Relaxed surfaces of VPt3Be3Ru4Cr3 (Pmm2)

Miller indices refer to the conventional cell with roughly a = 2.8 Å, b = 5.7 Å, c = 21.6 Å. A slab's termination, or an adsorbate's site, needn't be the most stable one. Unless it was free, the lattice is the bulk crystal's, which may come from another functional.

A (001) slab (6 Be, 6 Cr, 6 Pt, 8 Ru and 2 V atoms, net moment 4.8 μB), relaxed in r2SCAN with the first 18 atoms held:
28
Lattice="2.8098 0 0 0 5.6884 0 0 0 36.2316" pbc="T T F"
Pt 1.405 0.001 11.607
Pt 1.405 2.846 11.566
Be 0 1.37 13.054
Be 0 4.326 13.056
Ru 1.405 2.846 14.323
Ru 1.405 0.008 14.468
Cr 0 1.532 15.93
Cr 0 4.156 15.934
Ru 1.405 0.004 17.361
Ru 1.405 2.839 17.7
Cr 0 1.185 19.221
Cr 0 4.494 19.194
Ru 1.405 2.849 20.553
Ru 1.405 0.001 21.082
Cr 0 1.664 22.431
Cr 0 4.008 22.423
Ru 1.405 5.687 23.927
Ru 1.405 2.846 24.351
Be 0 4.271 7.675
Pt 1.405 0.023 8.737
Pt 1.405 2.812 8.707
Be 0 1.428 10.146
Be 0 4.253 10.075
V 0 4.432 25.631
V 0 1.264 25.732
Pt 1.405 2.888 27.378
Pt 1.405 5.624 27.645
Be 0 1.519 28.465

A (001) slab (6 Be, 6 Cr, 6 Pt, 8 Ru and 2 V atoms, net moment 4.8 μB), relaxed in r2SCAN with the first 16 atoms held:
28
Lattice="2.8098 0 0 0 5.6884 0 0 0 34.7861" pbc="T T F"
Ru 1.405 0.004 11.587
Ru 1.405 2.839 11.927
Cr 0 1.185 13.447
Cr 0 4.494 13.421
Ru 1.405 2.849 14.779
Ru 1.405 0.001 15.309
Cr 0 4.008 16.649
Cr 0 1.664 16.658
Ru 1.405 5.687 18.154
Ru 1.405 2.846 18.578
V 0 1.256 19.891
V 0 4.438 19.89
Pt 1.405 2.849 21.72
Pt 1.405 0.003 21.871
Be 0 1.472 23.178
Be 0 4.223 23.179
Be 0 1.291 7.441
Be 0 4.408 7.448
Ru 1.405 2.845 8.401
Ru 1.405 0.007 8.715
Cr 0 1.58 10.149
Cr 0 4.122 10.151
Pt 1.405 0.004 24.637
Pt 1.405 2.848 24.576
Be 0 1.415 26.202
Be 0 4.278 26.202
Pt 1.405 0.002 27.431
Pt 1.405 2.847 27.394
